Relaxed surfaces of CsNa5Bi2 (P3m1)

Miller indices refer to the conventional cell with roughly a = 5.5 Å, c = 11.4 Å. A slab's termination, or an adsorbate's site, needn't be the most stable one. Unless it was free, the lattice is the bulk crystal's, which may come from another functional.

A (0001) slab (2 Bi, 1 Cs and 5 Na atoms), relaxed in RPBE with the first 4 atoms held:
8
Lattice="5.609 0 0 -2.8045 4.8575 0 0 0 25.1973" pbc="T T F"
Cs 0 0 7.068
Bi 0 3.238 9.434
Na 2.804 1.619 9.723
Na 0 0 10.98
Na 0 3.238 12.644
Na 2.804 1.619 14.256
Bi 0 0 14.416
Na 0 3.238 15.851

A (0001) slab (2 Bi, 1 Cs and 5 Na atoms), relaxed in RPBE with the first 5 atoms held:
8
Lattice="5.609 0 0 -2.8045 4.8575 0 0 0 25.1973" pbc="T T F"
Na 0 3.238 6.895
Bi 0 0 8.308
Na 2.804 1.619 8.485
Na 0 3.238 10.118
Na 0 0 11.717
Na 2.804 1.619 12.955
Bi 0 3.238 13.371
Cs 0 0 15.676

A (0001) slab with N added as an adsorbate (2 Bi, 1 Cs, 1 N and 5 Na atoms), relaxed in RPBE with the first 4 atoms held:
9
Lattice="5.609 0 0 -2.8045 4.8575 0 0 0 25.1973" pbc="T T F"
Cs 0 0 7.068
Bi 0 3.238 9.434
Na 2.804 1.619 9.723
Na 0 0 10.98
Na 0.112 3.216 12.67
Na 2.941 1.642 14.159
N 0.661 1.849 14.501
Bi 2.683 4.721 14.553
Na -0.051 3.434 15.988

A (0001) slab with N added as an adsorbate (2 Bi, 1 Cs, 1 N and 5 Na atoms), relaxed in RPBE with the first 5 atoms held:
9
Lattice="5.609 0 0 -2.8045 4.8575 0 0 0 25.1973" pbc="T T F"
Na 0 3.238 6.895
Bi 0 0 8.308
Na 2.804 1.619 8.485
Na 0 3.238 10.118
Na 0 0 11.717
Na 2.837 1.566 12.935
Bi -0.217 3.34 13.471
N 1.915 3.594 13.476
Cs 2.583 4.82 15.869

A (0001) slab with N added as an adsorbate (2 Bi, 1 Cs, 1 N and 5 Na atoms), relaxed in RPBE with the first 5 atoms held:
9
Lattice="5.609 0 0 -2.8045 4.8575 0 0 0 25.1973" pbc="T T F"
Na 0 3.238 6.895
Bi 0 0 8.308
Na 2.804 1.619 8.485
Na 0 3.238 10.118
Na 0 0 11.717
Bi 0.053 3.208 13.407
Na 2.73 1.662 13.477
N -1.776 4.264 13.787
Cs 5.53 0.046 16.156

A (0001) slab with N added as an adsorbate (2 Bi, 1 Cs, 1 N and 5 Na atoms), relaxed in RPBE with the first 4 atoms held:
9
Lattice="5.609 0 0 -2.8045 4.8575 0 0 0 25.1973" pbc="T T F"
Cs 0 0 7.068
Bi 0 3.238 9.434
Na 2.804 1.619 9.723
Na 0 0 10.98
Na 0.407 3.473 12.508
N 2.215 4.517 13.415
Na 3.498 2.02 13.569
Bi 0.915 0.528 14.713
Na 1.01 3.822 15.509

A (0001) slab (2 Bi, 1 Cs and 5 Na atoms), relaxed in r2SCAN+rVV10 with the first 4 atoms held:
8
Lattice="5.4411 0 0 -2.7205 4.7121 0 0 0 24.9156" pbc="T T F"
Bi 0 3.141 10.553
Na 2.721 1.571 10.78
Na 0 0 12.032
Na 0 3.141 13.63
Cs 0 0 8.246
Na 2.721 1.571 15.2
Bi 0 0 15.336
Na 0 3.141 16.755

A (10-10) slab (6 Bi, 3 Cs and 15 Na atoms), relaxed in r2SCAN+rVV10 with the first 10 atoms held:
24
Lattice="5.4411 0 0 0 11.3733 0 0 0 30.5164" pbc="T T F"
Na 2.721 2.583 12.902
Na 2.721 7.006 12.902
Na 0 3.835 14.473
Bi 0 7.265 14.473
Cs 0 11.366 14.473
Bi 2.721 2.355 16.044
Na 2.721 5.432 16.044
Na 2.721 8.528 16.044
Na 0 2.583 17.614
Na 0 7.006 17.614
Na 0 7.037 8.364
Cs 2.721 0.098 9.448
Na 2.721 4.093 9.943
Bi 2.721 7.413 9.855
Bi 0 2.42 11.152
Na 0 5.519 11.449
Na 0 8.654 11.405
Cs 2.721 0.057 19.197
Na 2.721 3.87 19.203
Bi 2.721 7.304 19.276
Na 0 8.743 20.418
Na 0 5.435 20.714
Bi 0 2.36 20.77
Na 2.721 2.581 22.304

A (10-13) slab (8 Bi, 4 Cs and 20 Na atoms), relaxed in r2SCAN+rVV10 with the first 15 atoms held:
32
Lattice="5.4411 0 0 2.7205 18.1436 0 0 0 30.0511" pbc="T T F"
Na 5.441 1.944 12.798
Na 2.721 4.122 13
Na 2.721 16.654 13.541
Bi 2.721 0.883 13.985
Bi 5.441 11.053 14.098
Cs 5.441 7.125 14.226
Na 2.721 13.204 14.266
Na 2.721 9.972 15.26
Na 5.441 16.416 15.752
Na 5.441 0.451 15.953
Na 5.441 12.982 16.495
Bi 2.721 15.355 16.939
Bi 2.721 7.382 17.051
Cs 2.721 3.453 17.18
Na 5.441 9.533 17.22
Cs 5.441 14.697 8.148
Bi 2.721 0.403 8.306
Na 5.441 2.326 8.443
Na 2.721 17.345 9.29
Na 2.721 5.436 9.851
Na 2.721 2.192 10.706
Bi 5.441 4.562 11.126
Bi 2.721 14.684 11.087
Cs 2.721 10.698 11.277
Na 5.441 16.921 11.26
Na 5.441 13.643 12.245
Na 2.721 12.599 18.314
Na 5.441 6.695 18.466
Na 5.441 14.93 18.94
Na 2.721 9.423 19.488
Bi 5.441 11.596 19.8
Na 2.721 12.186 21.438

A (10-13) slab (12 Bi, 6 Cs and 30 Na atoms), relaxed in r2SCAN+rVV10 with the first 15 atoms held:
48
Lattice="5.4411 0 0 2.7205 18.1436 0 0 0 35.9587" pbc="T T F"
Na 5.441 16.416 15.752
Na 5.441 0.451 15.953
Na 5.441 12.982 16.495
Bi 2.721 15.355 16.939
Bi 2.721 7.382 17.051
Cs 2.721 3.453 17.18
Na 5.441 9.533 17.22
Na 5.441 6.301 18.213
Na 2.721 12.745 18.706
Na 5.441 14.923 18.907
Na 2.721 9.311 19.449
Bi 5.441 11.684 19.893
Bi 5.441 3.71 20.005
Cs 2.721 17.925 20.134
Na 2.721 5.862 20.173
Cs 5.441 14.777 8.124
Bi 2.721 0.49 8.353
Na 5.441 2.405 8.53
Na 2.721 17.402 9.3
Na 2.721 5.394 9.9
Na 2.721 2.207 10.825
Bi 2.721 14.717 11.042
Bi 5.441 4.554 11.191
Cs 2.721 10.739 11.276
Na 5.441 16.962 11.287
Na 5.441 13.672 12.202
Na 5.441 1.928 12.85
Na 2.721 4.186 13.141
Na 2.721 16.661 13.486
Bi 2.721 0.874 14.081
Cs 5.441 7.22 14.106
Bi 5.441 11.121 14.086
Na 2.721 13.248 14.223
Na 2.721 10.017 15.279
Na 2.721 2.566 21.108
Na 5.441 9.111 21.671
Na 2.721 11.142 21.862
Na 5.441 5.826 22.273
Bi 2.721 8.007 22.768
Na 5.441 2.378 23.048
Cs 5.441 14.28 23.05
Bi 2.721 0.005 23.09
Na 2.721 5.221 24.105
Na 2.721 17.608 24.469
Na 5.441 7.564 24.853
Na 2.721 2.139 25.422
Bi 5.441 4.324 25.679
Na 2.721 4.983 27.273

A (01-13) slab (8 Bi, 4 Cs and 20 Na atoms), relaxed in r2SCAN+rVV10 with the first 16 atoms held:
32
Lattice="5.4411 0 0 -2.7205 18.1436 0 0 0 31.6902" pbc="T T F"
Bi 0 6.371 13.783
Na 0 14.182 14.098
Na 2.721 11.972 14.339
Cs 2.721 3.667 14.639
Na 2.721 7.738 14.59
Na 0 9.746 14.599
Bi 2.721 15.568 14.88
Na 0 17.584 14.881
Bi 2.721 10.043 16.736
Na 2.721 17.853 17.051
Na 0 15.643 17.293
Na 0 11.409 17.544
Cs 0 7.338 17.593
Na 2.721 13.418 17.553
Bi 2.721 1.096 17.834
Na 0 3.112 17.834
Na 0 7.143 8.192
Na 0 10.5 9.038
Bi 2.721 8.364 9.17
Na 2.721 10.581 11.267
Na 0 8.426 11.376
Na 2.721 6.344 11.618
Na 2.721 13.967 11.87
Bi 0 11.905 12.081
Bi 0 13.683 19.775
Na 0 0.983 20.177
Cs 2.721 10.996 20.518
Na 2.721 15.058 20.548
Na 0 17.053 20.488
Bi 2.721 17.408 22.678
Na 2.721 0.665 23.32
Cs 0 14.831 23.617

A (03-31) slab (14 Bi, 7 Cs and 35 Na atoms), relaxed in r2SCAN+rVV10 with the first 32 atoms held:
56
Lattice="5.4411 0 0 -2.7205 34.4439 0 0 0 30.9886" pbc="T T F"
Na 2.721 32.485 12.65
Bi 0 19.753 12.822
Na 2.721 8.014 12.858
Na 2.721 29.418 13.073
Na 0 16.354 13.292
Na 2.721 3.633 13.463
Bi 2.721 26.37 13.494
Cs 0 12.548 13.817
Na 2.721 21.218 14.205
Bi 0 8.486 14.378
Na 0 31.192 14.414
Na 2.721 18.152 14.629
Na 0 5.088 14.848
Na 0 26.81 15.019
Bi 2.721 15.103 15.05
Cs 0 1.282 15.373
Na 2.721 9.952 15.761
Bi 2.721 31.664 15.934
Na 0 19.925 15.97
Na 2.721 6.885 16.185
Na 2.721 28.265 16.404
Bi 2.721 3.837 16.606
Na 0 15.544 16.575
Cs 2.721 24.459 16.929
Na 0 33.129 17.317
Na 0 8.659 17.526
Bi 2.721 20.397 17.49
Na 0 30.063 17.741
Na 2.721 16.999 17.959
Na 0 4.277 18.131
Bi 0 27.014 18.162
Cs 2.721 13.193 18.485
Na 0 7.191 8.285
Bi 2.721 7.638 9.814
Na 2.721 30.487 9.851
Na 2.721 4.483 10.316
Cs 2.721 0.55 10.44
Na 0 9.191 10.953
Bi 0 31.007 11.326
Na 2.721 19.275 11.361
Na 0 6.149 11.545
Bi 0 3.03 11.81
Na 0 27.774 11.917
Cs 0 23.802 12.071
Na 0 21.957 18.508
Bi 2.721 9.23 19.127
Na 0 18.726 19.227
Na 2.721 5.856 19.484
Na 2.721 27.401 19.649
Bi 0 15.693 19.736
Na 0 10.852 20.038
Cs 2.721 2.098 20.329
Na 0 7.663 20.77
Na 2.721 16.117 21.217
Bi 0 4.658 21.284
Na 2.721 5.248 22.749

A (31-40) slab (16 Bi, 8 Cs and 40 Na atoms), relaxed in r2SCAN+rVV10 with the first 26 atoms held:
64
Lattice="11.3733 0 0 0 19.6182 0 0 0 28.1422" pbc="T T F"
Na 2.583 15.091 12.111
Na 7.006 15.091 12.111
Bi 2.355 3.773 12.546
Na 5.432 3.773 12.546
Na 8.528 3.773 12.546
Na 3.835 12.073 12.982
Bi 7.265 12.073 12.982
Cs 11.366 12.073 12.982
Na 2.583 0.755 13.418
Na 7.006 0.755 13.418
Bi 2.355 9.055 13.853
Na 5.432 9.055 13.853
Na 8.528 9.055 13.853
Na 3.835 17.355 14.289
Bi 7.265 17.355 14.289
Cs 11.366 17.355 14.289
Na 2.583 6.036 14.725
Na 7.006 6.036 14.725
Bi 2.355 14.336 15.16
Na 5.432 14.336 15.16
Na 8.528 14.336 15.16
Na 3.835 3.018 15.596
Bi 7.265 3.018 15.596
Cs 11.366 3.018 15.596
Na 2.583 11.318 16.031
Na 7.006 11.318 16.031
Na 7.066 18.864 8.346
Cs 0.119 15.979 8.589
Na 4.04 15.947 9.23
Bi 7.4 15.902 9.22
Na 7.003 4.503 9.568
Bi 2.33 13.011 9.88
Na 5.433 13.1 9.897
Cs 0.069 1.605 10.106
Na 8.892 13.301 10.253
Na 4.048 1.44 10.542
Bi 7.364 1.528 10.451
Na 2.624 10.117 10.782
Na 6.99 9.697 10.86
Bi 2.401 18.188 11.08
Na 5.529 18.084 11.311
Na 8.685 18.09 11.282
Cs 11.317 6.731 11.506
Bi 7.266 6.753 11.739
Na 3.986 6.642 11.883
Na 8.721 0.171 16.077
Na 5.404 0.195 16.357
Bi 2.331 0.027 16.481
Cs 0.036 8.275 16.865
Na 3.836 8.292 16.915
Bi 7.293 8.224 16.97
Na 2.706 16.716 17.229
Na 8.709 5.33 17.447
Na 7.097 16.384 17.371
Na 5.398 5.315 17.711
Bi 2.319 5.271 17.773
Bi 7.454 13.446 18.109
Na 4.214 13.169 18.215
Na 2.538 2.293 18.635
Na 8.814 10.601 18.609
Cs 0.077 13.673 18.621
Bi 2.41 10.561 19.014
Na 5.495 10.232 19.073
Na 2.494 7.57 19.904

A (02-21) slab (10 Bi, 5 Cs and 25 Na atoms), relaxed in r2SCAN+rVV10 with the first 22 atoms held:
40
Lattice="5.4411 0 0 -2.7205 23.2296 0 0 0 31.1197" pbc="T T F"
Na 0 16.803 12.678
Na 2.721 8.453 12.804
Na 2.721 21.718 13.264
Cs 0 13.041 13.458
Na 2.721 4.122 13.701
Na 2.721 18.687 13.892
Bi 0 9.026 14.29
Bi 2.721 15.673 14.517
Na 0 5.666 14.985
Na 0 20.546 15.111
Na 2.721 10.581 15.571
Cs 0 1.904 15.765
Na 0 16.215 16.008
Na 2.721 7.55 16.199
Bi 2.721 21.119 16.597
Bi 2.721 4.536 16.824
Na 2.721 17.759 17.293
Na 0 9.409 17.418
Na 0 22.674 17.879
Cs 2.721 13.997 18.072
Na 0 5.078 18.316
Na 0 19.642 18.506
Na 0 7.319 8.294
Bi 2.721 7.861 9.795
Na 2.721 4.745 10.503
Na 2.721 19.539 10.596
Na 0 9.49 10.823
Cs 2.721 0.824 10.891
Na 0 6.494 11.617
Bi 0 20.109 12.047
Bi 0 3.399 12.094
Bi 2.721 10.085 18.981
Bi 0 16.616 19.153
Na 2.721 6.739 19.56
Na 0 11.753 19.79
Cs 2.721 3.043 20.649
Na 2.721 17.102 20.602
Na 0 8.625 20.724
Bi 0 5.662 21.437
Na 2.721 6.349 22.859

A (01-11) slab (6 Bi, 3 Cs and 15 Na atoms), relaxed in r2SCAN+rVV10 with the first 12 atoms held:
24
Lattice="5.4411 0 0 -2.7205 12.3109 0 0 0 31.1328" pbc="T T F"
Na 2.721 9.478 12.543
Bi 0 4.58 12.872
Bi 0 10.319 13.895
Na 2.721 5.392 14.236
Na 2.721 12.087 14.863
Na 0 7.15 15.208
Na 2.721 9.227 16.048
Cs 0 3.6 16.679
Na 0 11.282 16.897
Bi 2.721 6.384 17.226
Bi 2.721 12.123 18.248
Na 0 7.196 18.59
Na 0 7.639 8.282
Bi 2.721 8.447 9.659
Na 0 10.221 10.371
Na 2.721 5.562 11.001
Na 0 7.467 11.727
Cs 2.721 1.818 12.164
Na 2.721 1.574 18.658
Na 2.721 8.974 19.533
Na 0 11.048 20.306
Cs 2.721 5.519 21.222
Bi 0 8.278 21.567
Na 2.721 9.152 22.853

A (01-11) slab (10 Bi, 5 Cs and 25 Na atoms), relaxed in r2SCAN+rVV10 with the first 12 atoms held:
40
Lattice="5.4411 0 0 -2.7205 12.3109 0 0 0 39.8394" pbc="T T F"
Na 0 11.282 16.897
Bi 2.721 6.384 17.226
Bi 2.721 12.123 18.248
Na 0 7.196 18.59
Na 2.721 1.58 19.216
Na 2.721 8.953 19.561
Na 0 11.031 20.401
Cs 2.721 5.404 21.032
Na 0 0.774 21.25
Bi 0 8.188 21.579
Bi 2.721 1.616 22.602
Na 2.721 8.999 22.943
Na 0 7.445 8.368
Bi 2.721 8.247 9.771
Na 0 10.012 10.497
Na 2.721 5.329 11.011
Na 0 7.218 11.792
Cs 2.721 1.585 11.953
Na 2.721 9.42 12.622
Bi 0 4.248 12.812
Bi 0 10.33 13.937
Na 2.721 5.138 14.274
Na 2.721 12.189 14.797
Na 0 7.122 15.223
Na 2.721 9.266 16.029
Cs 0 3.559 16.701
Na 0 3.423 23.629
Na 0 10.769 23.902
Na 0 0.471 24.646
Cs 0 7.316 25.328
Na 2.721 2.35 25.643
Bi 2.721 9.989 25.999
Bi 0 3.544 26.971
Na 2.721 5.244 27.142
Na 0 10.842 27.349
Na 0 0.398 28.226
Na 2.721 2.529 29.051
Cs 2.721 9.235 29.98
Bi 0 12.034 30.267
Na 0 0.594 31.549

A (03-32) slab (14 Bi, 7 Cs and 35 Na atoms), relaxed in r2SCAN+rVV10 with the first 34 atoms held:
56
Lattice="5.4411 0 0 0 35.3977 0 0 0 31.1837" pbc="T T F"
Bi 0 3.943 12.456
Na 2.721 8.844 12.732
Bi 2.721 32.692 12.663
Cs 0 13.465 13.085
Na 2.721 19.126 13.151
Na 2.721 29.385 13.576
Na 0 34.328 13.841
Na 2.721 4.58 13.91
Bi 2.721 16.16 13.97
Bi 0 9.512 14.177
Na 0 21.061 14.246
Cs 2.721 25.682 14.599
Na 0 31.344 14.665
Na 0 6.205 15.09
Na 2.721 11.147 15.355
Na 0 16.798 15.424
Bi 0 28.377 15.484
Bi 2.721 21.729 15.691
Na 2.721 33.278 15.76
Cs 0 2.502 16.113
Na 2.721 8.163 16.179
Na 2.721 18.423 16.604
Na 0 23.365 16.869
Na 2.721 29.015 16.938
Bi 2.721 5.197 16.998
Bi 0 33.947 17.205
Na 0 10.098 17.274
Cs 2.721 14.719 17.627
Na 0 20.381 17.693
Na 0 30.64 18.118
Na 2.721 0.185 18.383
Na 0 5.835 18.452
Bi 0 17.415 18.512
Bi 2.721 10.767 18.719
Na 0 7.538 8.283
Bi 2.721 8.175 9.739
Na 2.721 19.742 9.785
Na 2.721 5.144 10.709
Na 0 9.854 10.684
Bi 0 20.385 11.258
Na 0 32.039 11.267
Cs 2.721 1.246 11.378
Na 0 6.949 11.68
Na 0 17.321 12.214
Na 2.721 22.071 12.183
Na 2.721 32.497 19.034
Cs 0 27.005 19.379
Na 0 12.512 19.464
Na 2.721 7.512 19.588
Na 2.721 17.993 19.938
Bi 2.721 29.654 20.058
Na 0 9.46 20.601
Cs 2.721 3.918 20.908
Na 0 30.405 21.436
Bi 0 6.568 21.546
Na 2.721 7.329 22.918

A (21-30) slab (12 Bi, 6 Cs and 30 Na atoms), relaxed in r2SCAN+rVV10 with the first 18 atoms held:
48
Lattice="11.3733 0 0 0 14.3958 0 0 0 27.0661" pbc="T T F"
Na 2.583 9.254 11.752
Na 7.006 9.254 11.752
Na 3.835 6.17 12.346
Bi 7.265 6.17 12.346
Cs 11.366 6.17 12.346
Bi 2.355 3.085 12.939
Na 5.432 3.085 12.939
Na 8.528 3.085 12.939
Na 2.583 0 13.533
Na 7.006 0 13.533
Na 3.835 11.311 14.127
Bi 7.265 11.311 14.127
Cs 11.366 11.311 14.127
Bi 2.355 8.226 14.72
Na 5.432 8.226 14.72
Na 8.528 8.226 14.72
Na 2.583 5.141 15.314
Na 7.006 5.141 15.314
Cs 0.123 10.425 8.315
Na 7.056 13.323 8.333
Bi 7.399 10.303 8.942
Na 4.043 10.338 8.953
Bi 2.339 7.371 9.352
Na 5.442 7.45 9.381
Na 8.891 7.628 9.751
Na 7.029 3.983 10.021
Na 2.647 4.409 9.983
Cs 11.354 1.022 10.328
Na 4.062 0.831 10.741
Bi 7.339 0.986 10.661
Bi 2.4 12.404 11.012
Na 5.533 12.261 11.231
Na 8.668 12.268 11.208
Cs 0.028 2.09 15.858
Na 3.807 2.13 15.917
Bi 7.273 2.008 15.974
Na 8.746 13.556 16.129
Na 5.388 13.616 16.428
Bi 2.312 13.411 16.509
Na 2.69 10.429 16.991
Na 7.075 10.071 17.104
Na 4.169 6.832 17.627
Bi 7.42 7.075 17.577
Na 8.795 4.207 17.846
Cs 0.049 7.276 18.1
Bi 2.382 4.155 18.221
Na 5.475 3.873 18.262
Na 2.491 1.114 18.849

A (01-12) slab (6 Bi, 3 Cs and 15 Na atoms), relaxed in r2SCAN+rVV10 with the first 12 atoms held:
24
Lattice="5.4411 0 0 0 14.7706 0 0 0 30.0871" pbc="T T F"
Bi 0 11.607 12.862
Na 2.721 13.582 13.266
Bi 0 5.822 13.576
Cs 2.721 3.001 13.874
Na 2.721 6.999 14.64
Na 0 8.966 15.051
Na 2.721 11.198 15.241
Na 0 13.412 15.447
Bi 2.721 14.614 16.49
Na 0 1.818 16.894
Bi 2.721 8.829 17.205
Cs 0 6.007 17.502
Na 0 7.573 8.249
Bi 2.721 8.631 9.406
Na 0 10.727 9.611
Na 2.721 6.21 11.459
Na 0 8.293 11.602
Na 2.721 10.451 11.859
Na 0 9.993 18.277
Na 2.721 11.94 18.655
Na 0 14.031 18.77
Bi 0 11.829 20.858
Cs 2.721 9.102 21.229
Na 2.721 13.046 21.802

A (10-12) slab (6 Bi, 3 Cs and 15 Na atoms), relaxed in r2SCAN+rVV10 with the first 11 atoms held:
24
Lattice="5.4411 0 0 0 14.7706 0 0 0 27.8408" pbc="T T F"
Na 2.721 14.717 11.818
Bi 0 12.575 12.084
Na 2.721 5.564 12.394
Na 0 3.39 12.632
Cs 0 8.752 12.995
Na 2.721 11.748 13.438
Na 0 0.174 14.047
Bi 2.721 2.588 14.007
Na 0 11.71 15.447
Bi 2.721 9.569 15.712
Na 0 2.558 16.022
Na 0 2.851 8.289
Bi 2.721 0.916 8.576
Na 2.721 6.254 9.062
Cs 2.721 11.823 9.224
Na 0 14.74 9.759
Na 2.721 3.198 10.523
Bi 0 5.596 10.475
Na 2.721 0.169 15.925
Cs 2.721 5.766 16.503
Na 0 9.159 17.235
Bi 0 14.281 17.575
Na 2.721 12.055 17.697
Na 2.721 0.411 19.066

A (11-20) slab with CsNa3 beyond the crystal's formula (8 Bi, 5 Cs and 23 Na atoms), relaxed in r2SCAN+rVV10:
36
Lattice="9.4243 0 0 0 11.3733 0 0 0 27.2622" pbc="T T F"
Na 7.207 5.045 7.722
Cs 4.202 11.289 7.757
Na 1.763 7.107 8.299
Bi 4.85 7.284 8.254
Na 3.996 4.253 8.529
Na 7.638 8.404 8.754
Na 0.238 3.972 10.513
Bi 3.168 2.357 10.84
Na 6.305 2.604 10.789
Cs 0.115 0.025 10.851
Na 3.642 8.518 10.877
Na 6.42 6.412 10.993
Bi 0.176 7.361 10.992
Na 3.008 5.514 11.471
Cs 4.782 0.018 13.631
Bi 7.915 2.353 13.631
Na 1.633 2.557 13.631
Na 4.985 3.821 13.631
Na 8.596 5.387 13.631
Bi 4.812 7.225 13.631
Na 1.738 7.919 13.631
Na 7.751 8.46 13.631
Na 3.008 5.514 15.791
Na 6.42 6.412 16.269
Bi 0.176 7.361 16.27
Cs 0.115 0.025 16.411
Bi 3.168 2.357 16.422
Na 3.642 8.518 16.385
Na 6.305 2.604 16.473
Na 0.238 3.972 16.749
Na 7.638 8.404 18.508
Na 3.996 4.253 18.733
Na 1.763 7.107 18.964
Bi 4.85 7.284 19.008
Na 7.207 5.045 19.541
Cs 4.202 11.289 19.505

A (11-20) slab (8 Bi, 4 Cs and 20 Na atoms), relaxed in r2SCAN+rVV10 with the first 16 atoms held:
32
Lattice="9.4243 0 0 0 11.3733 0 0 0 24.5416" pbc="T T F"
Bi 3.141 2.355 10.911
Na 6.283 2.583 10.911
Na 0 3.835 10.911
Na 3.141 5.432 10.911
Na 6.283 7.006 10.911
Bi 0 7.265 10.911
Na 3.141 8.528 10.911
Cs 0 11.366 10.911
Bi 7.854 2.355 13.631
Na 1.571 2.583 13.631
Na 4.712 3.835 13.631
Na 7.854 5.432 13.631
Na 1.571 7.006 13.631
Bi 4.712 7.265 13.631
Na 7.854 8.528 13.631
Cs 4.712 11.366 13.631
Cs 4.625 11.368 7.719
Bi 7.705 2.328 8.209
Na 1.747 7.065 8.217
Na 1.298 2.634 8.267
Na 7.709 5.435 8.253
Bi 4.782 7.343 8.324
Na 4.858 4.031 8.361
Na 7.569 8.83 8.644
Na 2.856 8.83 15.898
Na 0.146 4.031 16.18
Bi 0.07 7.343 16.218
Bi 2.993 2.328 16.332
Na 6.01 2.634 16.275
Na 2.997 5.435 16.288
Na 6.459 7.065 16.325
Cs 9.337 11.368 16.823
